Relaxed surfaces of Nb3Cu2 (I4/mmm)

Miller indices refer to the conventional cell with roughly a = 3.3 Å, c = 14.6 Å. A slab's termination, or an adsorbate's site, needn't be the most stable one. Unless it was free, the lattice is the bulk crystal's, which may come from another functional.

A (110) slab (8 Cu and 12 Nb atoms), relaxed in RPBE:
20
Lattice="4.702 0 0 -2.351 7.3527 0 0 0 21.8331" pbc="T T F"
Nb 0 0 7.427
Nb 2.351 1.485 7.463
Cu 0 3.046 7.473
Cu 2.351 4.307 7.473
Nb 0 5.868 7.463
Nb 0 1.571 9.697
Nb 2.351 5.782 9.697
Nb 2.351 0 9.762
Cu 2.351 3.011 9.781
Cu 0 4.342 9.781
Nb 0 0 12.071
Nb 2.351 1.571 12.137
Cu 0 3.011 12.052
Cu 2.351 4.342 12.052
Nb 0 5.782 12.137
Nb 2.351 0 14.406
Nb 0 1.485 14.37
Cu 2.351 3.046 14.36
Cu 0 4.307 14.36
Nb 2.351 5.868 14.37

A (110) slab with O added as an adsorbate (16 Cu, 24 Nb and 1 O atoms), relaxed in RPBE with the first 20 atoms held:
41
Lattice="2.351 7.3527 0 -9.4041 0 0 0 0 21.8331" pbc="T T F"
Nb -4.702 0 6.177
Nb 0 0 6.177
Nb -7.053 1.485 6.213
Nb -2.351 1.485 6.213
Cu -4.702 3.046 6.223
Cu 0 3.046 6.223
Cu -7.053 4.307 6.223
Cu -2.351 4.307 6.223
Nb -4.702 5.868 6.213
Nb 0 5.868 6.213
Nb -4.702 1.571 8.447
Nb 0 1.571 8.447
Nb -7.053 5.782 8.447
Nb -2.351 5.782 8.447
Nb -7.053 0 8.512
Nb -2.351 0 8.512
Cu -7.053 3.011 8.531
Cu -2.351 3.011 8.531
Cu -4.702 4.342 8.531
Cu 0 4.342 8.531
Nb -0.026 0.004 10.815
Cu -4.729 3.013 10.794
Cu -0.003 3.011 10.798
Cu -7.067 4.347 10.791
Cu -2.367 4.334 10.805
Nb -2.362 7.348 10.84
Nb -7.062 1.566 10.891
Nb -2.37 1.574 10.882
Nb -4.71 5.779 10.898
Nb -0.018 5.782 10.873
Nb -0.069 1.522 13.123
Cu -7.064 3.032 13.091
Cu -2.36 3.069 13.142
Cu -4.719 4.293 13.105
Cu -0.013 4.308 13.116
Nb -7.102 5.845 13.124
Nb 0.03 7.345 13.129
Nb -7.24 0.008 13.157
Nb -4.649 1.493 13.172
Nb -2.318 5.849 13.174
O -5.46 0 14.29

A (110) slab with O added as an adsorbate (16 Cu, 24 Nb and 1 O atoms), relaxed in RPBE with the first 20 atoms held:
41
Lattice="2.351 7.3527 0 -9.4041 0 0 0 0 21.8331" pbc="T T F"
Nb -4.702 0 6.177
Nb 0 0 6.177
Nb -7.053 1.485 6.213
Nb -2.351 1.485 6.213
Cu -4.702 3.046 6.223
Cu 0 3.046 6.223
Cu -7.053 4.307 6.223
Cu -2.351 4.307 6.223
Nb -4.702 5.868 6.213
Nb 0 5.868 6.213
Nb -4.702 1.571 8.447
Nb 0 1.571 8.447
Nb -7.053 5.782 8.447
Nb -2.351 5.782 8.447
Nb -7.053 0 8.512
Nb -2.351 0 8.512
Cu -7.053 3.011 8.531
Cu -2.351 3.011 8.531
Cu -4.702 4.342 8.531
Cu 0 4.342 8.531
Nb -4.702 0 10.84
Nb 0 0 10.836
Cu -4.708 3.029 10.762
Cu 0.004 3.009 10.814
Cu -7.057 4.344 10.814
Cu -2.345 4.323 10.762
Nb -7.067 1.56 10.891
Nb -2.339 1.558 10.891
Nb -4.714 5.795 10.891
Nb 0.014 5.792 10.891
Nb -4.691 1.593 13.113
Cu -7.047 3.037 13.106
Cu -2.347 3.029 13.129
Cu -4.706 4.324 13.129
Cu -0.006 4.315 13.106
Nb -2.362 5.76 13.113
Nb -7.117 0.01 13.184
Nb -0.011 1.486 13.159
Nb -7.042 5.867 13.159
Nb 0.064 7.343 13.184
O -4.702 0 14.306
